Relaxed crystal structures

NaOCN (Cm), relaxed in r2SCAN:
{"group": "Cm", "cell": {"a": 6.126, "b": 3.608, "c": 5.209, "beta": 107.28}, "sites": [["Na", "2a", 0, 0, 0], ["N", "2a", 0.8974, 0.5, 0.2568], ["C", "2a", 0.9982, 0.5, 0.4889], ["O", "2a", 0.1008, 0.5, 0.7282]]}

RbN3 (I4/mcm), relaxed in r2SCAN:
{"group": "I4/mcm", "cell": {"a": 6.314, "c": 7.481}, "sites": [["Rb", "4a", 0, 0, 0.25], ["N", "4d", 0, 0.5, 0], ["N", "8h", 0.1318, 0.6318, 0]]}
